Relaxed structures from a DFT study of an N vacancy near the interface of Si3N4 on the polar faces of GaN

They can include metastable forms and reference structures, such as a clean host or a free molecule. Learned potentials proposed many of the starting structures, and made any amorphous part.

A periodic cell (Ga75H21N145Si50, charge -3), relaxed in r2SCAN:
291
Lattice="11.4786 0 0 -0.4415 11.4701 0 -0.2932 -0.2245 23.9293" pbc="T T T"
H 7.255 10.275 0.017
N 10.168 1.209 0.421
N 0.039 6.623 0.524
N 9.178 4.394 0.668
N 1.685 0.411 0.827
N 6.985 1.943 0.771
N 3.828 2.7 0.831
N 0.759 3.553 0.825
N 6.129 4.962 0.761
N 3.054 5.763 0.847
N 2.164 8.842 0.836
N 10.538 9.618 0.784
N 4.297 11.072 0.775
N 8.299 7.343 0.917
N 5.26 8.063 0.887
N 7.416 10.385 1.007
Ga 8.733 2.471 1.253
Ga 9.235 10.958 1.332
Ga 0.398 1.658 1.358
Ga 5.689 3.146 1.408
Ga 10.945 4.865 1.421
Ga 4.744 6.248 1.421
Ga 1.78 7.013 1.375
Ga 10.135 7.821 1.355
Ga 0.835 10.167 1.403
Ga 6.531 0.256 1.455
Ga 3.365 0.883 1.462
Ga 2.577 4.077 1.468
Ga 7.847 5.547 1.461
Ga 3.913 9.321 1.501
Ga 6.994 8.597 1.565
N 0.355 1.722 3.333
N 8.787 2.48 3.261
N 10.967 4.816 3.338
N 10.101 7.827 3.312
N 9.217 10.912 3.308
N 6.53 0.172 3.403
N 3.468 0.926 3.406
N 5.645 3.233 3.358
N 2.566 3.988 3.405
N 7.867 5.53 3.374
N 4.803 6.303 3.383
N 1.685 7.072 3.356
N 3.907 9.344 3.417
N 0.809 10.102 3.373
N 6.996 8.593 3.463
Ga 1.674 0.429 4.006
Ga 10.087 1.215 3.993
Ga 7.01 1.974 3.968
Ga 3.892 2.714 4.032
Ga 0.797 3.491 4.008
Ga 9.211 4.241 3.975
Ga 6.089 5.006 4.011
Ga 3.014 5.792 4.003
Ga -0.063 6.586 4.034
Ga 8.349 7.317 4.024
Ga 2.119 8.842 4.041
Ga 10.524 9.618 4.006
Ga 7.456 10.401 4.032
Ga 5.23 8.065 4.076
Ga 4.341 11.136 4.067
N 7.002 1.958 5.933
N 9.226 4.238 5.915
N 6.086 5.002 5.941
N 1.683 0.43 5.975
N 10.097 1.194 5.957
N 3.891 2.719 5.979
N 0.811 3.492 5.963
N 3.011 5.793 5.964
N -0.081 6.573 5.983
N 8.334 7.305 5.956
N 5.237 8.075 6.01
N 2.135 8.854 5.99
N 10.524 9.604 5.971
N 7.454 10.374 5.986
N 4.341 11.135 6.01
Ga 7.872 5.502 6.523
Ga 6.562 0.179 6.612
Ga 3.442 0.942 6.634
Ga 0.378 1.714 6.636
Ga 8.764 2.463 6.581
Ga 5.665 3.215 6.591
Ga 2.574 4.008 6.616
Ga 10.978 4.774 6.6
Ga 4.779 6.283 6.614
Ga 1.695 7.07 6.623
Ga 7.023 8.577 6.631
Ga 3.902 9.345 6.638
Ga 0.803 10.123 6.65
Ga 9.221 10.886 6.629
Ga 10.062 7.841 6.668
N 7.844 5.439 8.413
N 8.759 2.454 8.531
N 5.647 3.191 8.538
N 6.554 0.163 8.568
N 3.445 0.947 8.592
N 0.397 1.726 8.613
N 2.581 4.016 8.577
N 10.994 4.793 8.553
N 4.782 6.283 8.56
N 1.694 7.084 8.569
N 10.017 7.866 8.636
N 7.038 8.567 8.581
N 3.911 9.332 8.582
N 0.815 10.131 8.625
N 9.229 10.894 8.587
Ga 9.205 4.26 9.096
Ga 6.107 4.974 9.138
Ga 10.095 1.213 9.201
Ga 6.992 1.954 9.188
Ga 3.89 2.735 9.227
Ga 3.008 5.805 9.219
Ga -0.094 6.618 9.186
Ga 5.274 8.065 9.194
Ga 2.146 8.853 9.249
Ga 7.462 10.366 9.2
Ga 4.328 11.126 9.185
Ga 1.705 0.435 9.305
Ga 0.83 3.521 9.252
Ga 8.251 7.16 9.316
Ga 10.537 9.65 9.327
N 9.214 4.334 11.021
N 10.085 1.293 11.139
N 6.105 4.957 11.085
N -0.149 6.744 11.106
N 5.402 8.065 11.128
N 7.462 10.469 11.149
N 4.294 11.102 11.128
N 6.993 1.971 11.161
N 3.898 2.773 11.193
N 3.007 5.849 11.167
N 2.208 8.854 11.209
N 1.759 0.485 11.309
N 0.833 3.582 11.251
N 10.655 9.872 11.359
Ga 7.879 5.739 11.456
Ga 10.946 4.935 11.628
Ga 6.499 0.159 11.712
Ga 8.77 2.59 11.682
Ga 4.841 6.277 11.699
Ga 7.334 8.597 11.741
Ga 3.532 0.989 11.847
Ga 5.68 3.234 11.781
Ga 1.639 7.094 11.82
Ga 9.93 8.123 11.822
Ga 4.025 9.268 11.756
Ga 0.362 1.761 11.857
Ga 2.61 4.092 11.923
Ga 9.163 11.05 11.856
Ga 0.997 10.15 12.026
H 0.191 1.584 13.398
N 6.101 -0.056 13.54
H 3.991 1.209 13.514
N 8.928 2.982 13.537
N 8.142 5.859 13.46
N 10.811 5.233 13.572
N 5.036 6.112 13.608
N 7.001 8.327 13.645
N 10.063 7.896 13.729
N 2.964 4.282 13.808
N 1.434 7.136 13.761
N 4.083 8.682 13.765
N 9.011 0.031 13.947
N 5.589 3.166 13.857
H -0.003 4.561 13.975
Si 9.144 4.626 13.995
N 1.615 9.834 13.989
H 6.561 3.388 14.092
Si 8.438 7.458 14.122
H 4.295 9.626 14.124
Si 5.519 7.621 14.191
Si 4.577 4.656 14.344
Si -0.187 6.856 14.275
H 0.435 2.688 14.425
Si 5.498 1.296 14.493
Si 2.413 8.347 14.488
H 9.316 11.003 14.475
Si 6.948 11.187 14.62
Si 8.792 1.74 14.693
N 0.549 3.411 15.146
N 7.205 1.385 15.247
Si 2.179 3.903 15.262
Si 0.9 10.605 15.256
N 1.511 0.816 15.501
N 9.188 4.389 15.681
N 10.671 10.654 15.672
N 3.365 2.726 15.848
N 4.632 0.423 15.908
N 10.069 1.862 15.896
N 5.695 7.642 15.916
N 8.47 7.828 15.867
N 6.595 10.175 15.936
N -0.365 6.779 16.03
Si 10.583 3.491 16.127
N 4.718 4.822 16.086
N 2.808 8.04 16.187
Si -0.124 0.824 16.259
Si 3.016 1.163 16.279
H 9.044 5.177 16.297
N 1.961 5.239 16.412
Si 7.045 8.58 16.429
Si 9.818 7.577 16.892
Si 4.382 7.922 16.91
N 1.291 10.043 16.907
Si 5.267 10.856 16.912
H 6.398 2.018 17.02
Si 4.545 3.326 16.965
Si 3.463 5.38 17.201
Si 0.505 5.74 17.154
Si -0.367 10.211 17.291
N 4.255 9.568 17.547
N 11.043 4.207 17.588
Si 2.513 9.166 17.598
N 5.699 2.339 17.701
H 6.816 6.048 17.827
N 2.589 1.343 17.928
N 10.315 8.916 17.933
N -0.16 0.33 17.985
N 9.404 6.437 18.093
N 4.074 6.684 18.105
N 7.092 8.759 18.15
N 6.862 0.114 18.171
N 3.514 3.987 18.195
H 2.039 0.606 18.34
H 8.743 2.128 18.601
N 0.611 6.73 18.594
Si 7.93 5.991 18.785
Si 2.678 2.723 18.929
Si 7.375 10.351 18.873
Si 10.049 3.879 19.031
Si 5.922 1.267 19.138
N 9.622 2.199 19.108
N 8.346 4.421 19.32
N 2.11 8.838 19.331
Si 10.358 0.687 19.406
Si 10.571 6.502 19.375
N 8.982 10.665 19.493
Si 10.115 9.29 19.636
Si 6.507 8.119 19.714
Si 4.282 6.266 19.824
N 4.981 -0.068 19.943
N 1.297 3.02 19.944
Si 1.611 7.255 19.939
N 3.806 2.293 20.124
N 10.923 4.958 20.061
N 5.428 4.892 20.162
N 7.501 6.853 20.241
N 2.572 5.848 20.269
N 9.903 7.767 20.314
N 4.9 7.913 20.272
N 6.641 9.748 20.311
N 6.397 2.47 20.354
Si 7.113 4.034 20.429
N 2.146 0.308 20.498
Si 1.118 4.638 20.606
N -0.025 9.883 20.59
Si 1.721 10.053 20.577
Si 3.778 0.731 20.792
Si 4.894 3.358 20.752
Si 4.784 9.733 20.797
Si 1.129 1.59 21.036
N 10.991 0.932 21.101
H -0.383 10.702 21.098
N 0.71 7.353 21.547
Si 8.698 7.364 21.469
H 0.171 8.217 21.514
N 3.14 9.868 21.664
Si 7.259 10.092 21.913
N 8.362 0.279 22.13
N 7.363 4.293 22.162
N 0.77 4.814 22.309
N 9.549 6.015 22.346
N 8.201 8.741 22.305
N 4.517 3.623 22.408
N 5.527 10.142 22.393
H 7.573 0.814 22.516
N 4.077 0.926 22.467
Si 9.818 1.235 22.503
N 1.675 2.292 22.517
N 10.122 3.021 22.502
H 5.494 6.097 22.557
Si -0.158 6.229 22.651
Si 8.97 4.382 22.832
Si 5.788 4.704 22.949
Si 3.423 2.391 23.045
Si 0.375 3.336 23.038
Si 4.048 10.814 22.963
H 1.923 8.618 23.743
H 10.186 9.389 23.691
H 7.949 7.271 23.836
H 5.003 7.894 23.797

A periodic cell (Ga75H21N145Si50, charge -3), relaxed in r2SCAN:
291
Lattice="11.4786 0 0 -0.4415 11.4701 0 -0.2932 -0.2245 23.9293" pbc="T T T"
H 7.264 10.295 0.017
N 10.179 1.224 0.422
N 0.052 6.637 0.516
N 9.187 4.408 0.668
N 1.704 0.434 0.823
N 6.999 1.963 0.781
N 3.844 2.715 0.833
N 0.77 3.568 0.824
N 6.145 4.974 0.762
N 3.079 5.774 0.846
N 2.186 8.858 0.824
N 10.553 9.636 0.778
N 4.312 11.088 0.777
N 8.315 7.359 0.918
N 5.278 8.075 0.892
N 7.428 10.402 1.006
Ga 8.747 2.492 1.267
Ga 10.152 7.838 1.349
Ga 9.246 10.978 1.326
Ga 0.411 1.674 1.357
Ga 5.705 3.165 1.423
Ga 10.953 4.876 1.42
Ga 4.768 6.259 1.431
Ga 1.801 7.027 1.356
Ga 0.856 10.185 1.384
Ga 6.546 0.276 1.46
Ga 3.383 0.901 1.465
Ga 2.59 4.09 1.467
Ga 7.862 5.563 1.465
Ga 3.934 9.335 1.501
Ga 7.012 8.614 1.568
N 0.37 1.738 3.333
N 8.803 2.513 3.281
N 10.977 4.825 3.338
N 1.718 7.089 3.337
N 10.126 7.849 3.306
N 9.231 10.943 3.3
N 6.552 0.195 3.409
N 3.493 0.95 3.408
N 5.671 3.262 3.378
N 2.583 4.003 3.405
N 7.89 5.555 3.379
N 4.836 6.314 3.395
N 3.934 9.362 3.417
N 0.839 10.126 3.352
N 7.019 8.613 3.465
Ga 1.697 0.453 3.998
Ga 10.1 1.244 4.001
Ga 7.03 1.995 3.988
Ga 3.917 2.738 4.04
Ga 0.813 3.506 4.008
Ga 9.22 4.273 4.009
Ga 6.13 5.03 4.048
Ga 3.043 5.805 3.994
Ga -0.029 6.594 4.002
Ga 8.371 7.337 4.026
Ga 2.141 8.86 4.022
Ga 10.55 9.656 3.971
Ga 7.476 10.422 4.033
Ga 5.256 8.082 4.082
Ga 4.363 11.158 4.068
N -0.026 6.567 5.938
N 10.56 9.669 5.919
N 1.711 0.464 5.966
N 10.106 1.231 5.969
N 7.025 1.979 5.956
N 3.926 2.746 5.989
N 0.828 3.507 5.964
N 9.223 4.289 5.965
N 6.155 5.037 5.993
N 3.05 5.799 5.953
N 8.378 7.346 5.958
N 5.268 8.092 6.019
N 2.158 8.875 5.968
N 7.474 10.396 5.988
N 4.366 11.158 6.01
Ga 6.586 0.197 6.628
Ga 3.468 0.967 6.633
Ga 0.394 1.73 6.64
Ga 8.778 2.504 6.614
Ga 5.699 3.245 6.617
Ga 2.592 4.021 6.615
Ga 10.995 4.789 6.604
Ga 7.918 5.588 6.64
Ga 4.809 6.294 6.62
Ga 1.738 7.084 6.593
Ga 10.152 7.883 6.559
Ga 7.056 8.6 6.642
Ga 3.923 9.366 6.623
Ga 0.836 10.156 6.626
Ga 9.237 10.913 6.623
N 1.762 7.089 8.532
N 10.234 7.935 8.456
N 6.573 0.172 8.592
N 3.468 0.968 8.591
N 0.397 1.727 8.618
N 8.764 2.517 8.573
N 5.686 3.236 8.565
N 2.583 4.012 8.576
N 10.998 4.792 8.559
N 7.913 5.647 8.593
N 4.804 6.277 8.56
N 7.064 8.578 8.599
N 3.924 9.351 8.56
N 0.862 10.17 8.596
N 9.231 10.912 8.585
Ga -0.014 6.607 9.121
Ga 10.087 1.233 9.214
Ga 7.002 1.964 9.213
Ga 3.911 2.751 9.23
Ga 9.197 4.335 9.173
Ga 6.154 5.025 9.193
Ga 3.03 5.794 9.207
Ga 5.264 8.065 9.16
Ga 2.158 8.861 9.226
Ga 7.471 10.359 9.229
Ga 4.336 11.134 9.185
Ga 1.725 0.455 9.302
Ga 0.83 3.516 9.258
Ga 10.586 9.689 9.274
Ga 8.534 7.433 9.351
N -0.037 6.629 11.042
N 9.105 4.432 11.1
N 6.03 4.893 11.124
N 5.152 8.02 11.084
N 4.271 11.08 11.129
N 10.022 1.252 11.156
N 6.981 1.897 11.185
N 3.856 2.729 11.194
N 2.964 5.78 11.153
N 2.127 8.838 11.188
N 7.436 10.235 11.19
N 1.722 0.445 11.309
N 0.779 3.528 11.26
N 10.598 9.798 11.32
Ga 10 7.92 11.512
Ga 10.906 4.896 11.638
Ga 6.504 0.049 11.72
Ga 8.735 2.603 11.7
Ga 4.747 6.22 11.702
Ga 6.997 8.277 11.681
Ga 5.639 3.156 11.788
Ga 7.661 5.786 11.75
Ga 1.659 7.055 11.809
Ga 3.908 9.275 11.759
Ga 9.112 10.963 11.849
Ga 3.499 0.951 11.854
Ga 0.316 1.708 11.864
Ga 2.564 4.039 11.921
Ga 0.917 10.11 12.016
H 0.161 1.535 13.407
N 6.077 -0.084 13.545
H 3.957 1.174 13.509
N 9.937 7.815 13.508
N 8.912 2.955 13.561
N 10.752 5.213 13.579
N 4.981 6.105 13.608
N 6.952 8.319 13.638
N 8.024 5.784 13.694
N 1.372 7.133 13.738
N 2.937 4.26 13.798
N 4.035 8.666 13.768
N 5.561 3.136 13.864
N 8.991 -0.005 13.952
H -0.049 4.557 13.989
N 1.575 9.813 13.979
H 6.533 3.365 14.093
Si 9.107 4.581 14.072
Si 8.373 7.435 14.129
H 4.244 9.61 14.13
Si -0.271 6.861 14.198
Si 5.476 7.608 14.202
Si 4.549 4.637 14.341
H 0.416 2.67 14.421
Si 5.488 1.275 14.497
Si 2.365 8.325 14.486
H 9.295 10.964 14.476
Si 6.927 11.158 14.618
Si 8.78 1.704 14.703
N 0.53 3.393 15.141
N 7.189 1.358 15.246
Si 2.156 3.892 15.256
Si 0.888 10.595 15.255
N 1.499 0.804 15.5
N 9.183 4.328 15.745
N 10.662 10.632 15.675
N 8.473 7.892 15.843
N 4.613 0.418 15.909
N 10.061 1.83 15.903
N 3.341 2.721 15.851
N 5.682 7.632 15.921
N 6.566 10.168 15.943
N -0.41 6.81 15.977
N 4.694 4.816 16.079
Si 10.588 3.454 16.152
N 2.786 8.031 16.184
Si -0.131 0.802 16.258
Si 2.999 1.158 16.282
H 9.045 5.13 16.345
N 1.94 5.245 16.388
Si 7.027 8.585 16.43
Si 9.797 7.597 16.88
Si 4.363 7.915 16.907
N 1.286 10.04 16.906
Si 5.248 10.853 16.915
H 6.38 2.018 17.017
Si 4.524 3.324 16.963
Si 0.482 5.762 17.114
Si 3.437 5.378 17.192
Si -0.369 10.203 17.297
N 4.24 9.56 17.545
N 11.058 4.213 17.589
Si 2.501 9.161 17.6
N 5.681 2.338 17.697
H 6.806 6.045 17.825
N 2.577 1.339 17.931
N 10.303 8.918 17.938
N -0.16 0.321 17.988
N 9.391 6.443 18.073
N 4.053 6.679 18.098
N 7.086 8.757 18.149
N 6.849 0.113 18.169
N 3.49 3.988 18.189
H 2.031 0.602 18.348
H 8.742 2.138 18.609
N 0.598 6.747 18.56
Si 7.923 5.993 18.78
Si 2.665 2.722 18.929
Si 7.367 10.352 18.871
Si 10.055 3.887 19.027
Si 5.913 1.269 19.135
N 9.631 2.207 19.1
N 8.347 4.425 19.316
N 2.1 8.841 19.331
Si 10.357 0.69 19.405
Si 10.564 6.513 19.354
N 8.973 10.672 19.494
Si 10.105 9.296 19.639
Si 6.5 8.119 19.714
Si 4.271 6.266 19.816
N 4.973 -0.065 19.942
N 1.286 3.022 19.946
Si 1.599 7.258 19.921
N 3.801 2.298 20.122
N 10.923 4.976 20.052
N 5.421 4.895 20.152
N 7.496 6.853 20.238
N 6.394 2.474 20.347
N 2.557 5.849 20.255
N 9.895 7.768 20.305
N 4.892 7.913 20.265
N 6.635 9.749 20.309
Si 7.113 4.036 20.425
N 2.141 0.311 20.504
Si 1.114 4.645 20.6
N -0.033 9.887 20.592
Si 1.715 10.056 20.581
Si 4.892 3.364 20.748
Si 3.773 0.736 20.794
Si 4.778 9.736 20.797
Si 1.126 1.595 21.041
N 10.989 0.936 21.102
H -0.389 10.709 21.099
N 0.705 7.357 21.53
Si 8.696 7.365 21.464
H 0.166 8.223 21.501
N 3.138 9.872 21.667
Si 7.258 10.096 21.911
N 8.363 0.282 22.135
N 7.366 4.295 22.158
N 0.77 4.823 22.303
N 9.549 6.021 22.344
N 8.202 8.743 22.299
N 4.523 3.629 22.406
N 5.526 10.145 22.392
H 7.575 0.815 22.527
N 4.08 0.933 22.466
Si 9.82 1.242 22.505
N 1.68 2.301 22.518
N 10.126 3.029 22.501
H 5.5 6.101 22.553
Si -0.157 6.238 22.643
Si 8.973 4.388 22.83
Si 3.43 2.401 23.047
Si 0.38 3.346 23.037
Si 5.794 4.709 22.95
Si 4.052 10.823 22.965
H 1.955 8.638 23.732
H 10.197 9.407 23.685
H 7.961 7.285 23.837
H 5.022 7.901 23.802

A periodic cell (Ga75H21N145Si50, charge -2, net moment 1 μB), relaxed in r2SCAN:
291
Lattice="11.4786 0 0 -0.4415 11.4701 0 -0.2932 -0.2245 23.9293" pbc="T T T"
H 7.261 10.277 0.02
N 10.165 1.213 0.431
N 0.036 6.621 0.534
N 9.18 4.393 0.676
N 1.684 0.413 0.834
N 6.988 1.945 0.779
N 3.831 2.7 0.834
N 0.76 3.554 0.83
N 6.129 4.965 0.763
N 2.164 8.843 0.839
N 10.539 9.619 0.787
N 4.299 11.074 0.778
N 3.053 5.765 0.854
N 8.301 7.343 0.921
N 5.261 8.065 0.89
N 7.419 10.386 1.01
Ga 8.735 2.476 1.251
Ga 9.235 10.957 1.331
Ga 0.401 1.662 1.36
Ga 5.69 3.149 1.406
Ga 10.948 4.864 1.421
Ga 4.745 6.249 1.419
Ga 1.78 7.015 1.377
Ga 10.134 7.824 1.355
Ga 0.837 10.168 1.403
Ga 6.531 0.255 1.452
Ga 3.367 0.885 1.46
Ga 2.579 4.076 1.469
Ga 7.846 5.547 1.461
Ga 3.914 9.323 1.501
Ga 6.995 8.599 1.564
N 0.356 1.723 3.335
N 8.792 2.48 3.26
N 10.969 4.818 3.338
N 10.101 7.828 3.312
N 9.219 10.912 3.308
N 6.532 0.172 3.402
N 3.469 0.926 3.406
N 5.647 3.234 3.359
N 2.567 3.989 3.407
N 7.869 5.529 3.376
N 4.805 6.304 3.382
N 1.685 7.073 3.359
N 3.908 9.344 3.418
N 0.809 10.103 3.374
N 6.998 8.593 3.463
Ga 1.676 0.43 4.004
Ga 10.09 1.215 3.995
Ga 7.011 1.974 3.963
Ga 3.894 2.715 4.031
Ga 0.799 3.492 4.006
Ga 9.213 4.242 3.973
Ga 6.089 5.007 4.01
Ga 3.017 5.793 4
Ga -0.062 6.588 4.035
Ga 8.349 7.316 4.023
Ga 2.12 8.843 4.041
Ga 10.526 9.618 4.005
Ga 7.456 10.401 4.029
Ga 5.231 8.066 4.075
Ga 4.342 11.137 4.066
N 7.004 1.959 5.927
N 9.226 4.238 5.911
N 6.087 5.003 5.939
N 1.683 0.431 5.972
N 10.098 1.195 5.955
N 3.891 2.719 5.977
N 0.811 3.493 5.96
N 3.011 5.794 5.961
N -0.082 6.575 5.984
N 8.334 7.306 5.953
N 5.238 8.076 6.008
N 2.134 8.856 5.988
N 10.524 9.604 5.968
N 7.456 10.375 5.981
N 4.341 11.135 6.007
Ga 7.873 5.503 6.523
Ga 6.562 0.18 6.608
Ga 3.443 0.942 6.632
Ga 0.38 1.714 6.635
Ga 8.764 2.464 6.579
Ga 5.667 3.215 6.588
Ga 2.575 4.009 6.613
Ga 10.978 4.775 6.598
Ga 4.779 6.284 6.612
Ga 1.696 7.071 6.622
Ga 7.023 8.578 6.629
Ga 3.903 9.345 6.637
Ga 0.804 10.124 6.648
Ga 9.221 10.886 6.628
Ga 10.06 7.842 6.669
N 7.848 5.441 8.412
N 8.761 2.452 8.526
N 5.649 3.191 8.532
N 10.995 4.791 8.548
N 6.554 0.163 8.562
N 3.445 0.946 8.586
N 0.399 1.724 8.608
N 2.581 4.016 8.571
N 4.783 6.281 8.555
N 1.694 7.084 8.565
N 10.017 7.865 8.634
N 7.038 8.569 8.576
N 3.912 9.332 8.577
N 0.815 10.129 8.619
N 9.23 10.893 8.583
Ga 9.206 4.259 9.095
Ga 6.108 4.973 9.137
Ga 10.096 1.212 9.2
Ga 6.993 1.954 9.186
Ga 3.89 2.734 9.224
Ga 0.832 3.52 9.25
Ga 3.009 5.804 9.216
Ga -0.094 6.616 9.185
Ga 5.274 8.064 9.191
Ga 2.147 8.852 9.248
Ga 7.462 10.367 9.198
Ga 4.328 11.125 9.184
Ga 1.708 0.433 9.303
Ga 8.248 7.163 9.321
Ga 10.537 9.65 9.326
N 9.217 4.33 11.015
N 10.087 1.291 11.135
N 6.102 4.952 11.082
N -0.149 6.74 11.102
N 5.401 8.062 11.122
N 7.46 10.471 11.145
N 4.294 11.1 11.122
N 6.993 1.971 11.155
N 3.894 2.771 11.184
N 0.834 3.58 11.245
N 3.006 5.849 11.163
N 2.206 8.853 11.203
N 1.759 0.481 11.297
N 10.654 9.87 11.352
Ga 7.878 5.727 11.456
Ga 10.947 4.932 11.63
Ga 6.496 0.161 11.71
Ga 8.771 2.587 11.68
Ga 4.84 6.275 11.699
Ga 7.33 8.601 11.736
Ga 5.674 3.228 11.776
Ga 1.639 7.093 11.82
Ga 9.932 8.12 11.821
Ga 4.025 9.267 11.754
Ga 3.53 0.987 11.853
Ga 0.365 1.758 11.853
Ga 2.611 4.091 11.921
Ga 9.162 11.05 11.857
Ga 0.996 10.148 12.023
H 0.205 1.573 13.392
N 6.102 -0.042 13.539
H 3.933 1.18 13.48
N 8.929 2.98 13.534
N 8.143 5.857 13.453
N 10.811 5.231 13.569
N 5.038 6.107 13.605
N 7.001 8.323 13.636
N 10.062 7.895 13.724
N 2.96 4.282 13.805
N 1.433 7.137 13.757
N 4.082 8.682 13.758
N 9.018 0.026 13.938
N 5.582 3.15 13.859
H -0.004 4.559 13.976
Si 9.144 4.625 13.993
N 1.609 9.836 13.981
H 6.556 3.379 14.087
Si 8.438 7.457 14.121
H 4.296 9.625 14.123
Si 5.519 7.618 14.189
Si 4.572 4.655 14.346
Si -0.187 6.856 14.275
H 0.436 2.687 14.428
Si 5.531 1.305 14.514
Si 2.41 8.349 14.484
H 9.322 11 14.473
Si 6.955 11.18 14.615
Si 8.802 1.738 14.691
N 0.547 3.413 15.145
N 7.219 1.382 15.252
Si 2.176 3.905 15.262
Si 0.896 10.607 15.255
N 1.51 0.817 15.503
N 9.188 4.389 15.678
N 10.668 10.656 15.674
N 3.363 2.73 15.848
N 4.638 0.435 15.901
N 10.071 1.862 15.896
N 5.694 7.643 15.912
N 8.469 7.827 15.865
N 6.597 10.175 15.933
N -0.367 6.779 16.03
Si 10.582 3.493 16.129
N 4.717 4.823 16.086
N 2.807 8.042 16.182
Si -0.122 0.825 16.265
Si 3.015 1.168 16.278
H 9.037 5.174 16.296
N 1.959 5.242 16.411
Si 7.044 8.578 16.43
Si 9.816 7.577 16.892
Si 4.38 7.924 16.907
N 1.288 10.041 16.904
Si 5.27 10.858 16.91
H 6.404 2.027 17.033
Si 4.543 3.329 16.969
Si 3.46 5.383 17.202
Si 0.503 5.742 17.155
Si -0.369 10.21 17.292
N 4.253 9.572 17.542
N 11.042 4.207 17.591
Si 2.511 9.167 17.597
N 5.697 2.342 17.706
H 6.813 6.047 17.832
N 2.593 1.342 17.928
N 10.311 8.916 17.935
N -0.159 0.328 17.991
N 9.402 6.436 18.093
N 4.072 6.687 18.104
N 6.861 0.114 18.171
N 3.51 3.989 18.197
N 7.09 8.759 18.15
H 2.041 0.605 18.338
H 8.743 2.127 18.615
N 0.609 6.731 18.596
Si 7.929 5.99 18.787
Si 2.676 2.723 18.931
Si 7.374 10.351 18.875
Si 10.049 3.878 19.034
Si 5.921 1.266 19.142
N 9.624 2.199 19.118
N 8.346 4.421 19.324
N 2.109 8.839 19.333
Si 10.357 0.684 19.412
Si 10.568 6.502 19.375
N 8.981 10.664 19.499
Si 10.114 9.289 19.637
Si 6.505 8.119 19.715
Si 4.28 6.268 19.824
N 4.98 -0.069 19.948
Si 1.609 7.257 19.942
N 1.295 3.019 19.95
N 3.805 2.294 20.127
N 10.922 4.959 20.066
N 5.428 4.894 20.167
N 7.5 6.854 20.244
N 2.57 5.849 20.273
N 9.903 7.765 20.318
N 4.899 7.915 20.273
N 6.641 9.748 20.313
N 6.397 2.469 20.359
Si 7.112 4.033 20.431
N 2.144 0.309 20.502
Si 1.118 4.64 20.607
N -0.026 9.882 20.593
Si 1.72 10.054 20.579
Si 3.777 0.731 20.794
Si 4.894 3.359 20.754
Si 4.783 9.732 20.799
Si 1.129 1.589 21.042
N 10.989 0.931 21.116
H -0.385 10.698 21.105
Si 8.697 7.365 21.469
H 0.167 8.22 21.52
N 0.708 7.356 21.557
N 3.139 9.867 21.67
Si 7.259 10.09 21.914
N 8.362 0.278 22.138
N 7.363 4.293 22.167
N 0.77 4.816 22.314
N 8.203 8.74 22.313
N 4.517 3.624 22.412
N 9.548 6.016 22.355
N 5.528 10.14 22.398
H 7.569 0.813 22.516
N 4.076 0.926 22.471
Si 9.811 1.241 22.502
N 1.674 2.291 22.525
N 10.121 3.022 22.512
H 5.494 6.103 22.562
Si -0.16 6.229 22.652
Si 8.969 4.384 22.835
Si 5.787 4.707 22.948
Si 3.424 2.392 23.046
Si 0.377 3.338 23.04
Si 4.049 10.814 22.962
H 1.924 8.618 23.746
H 10.182 9.387 23.694
H 7.953 7.271 23.841
H 5.005 7.897 23.8
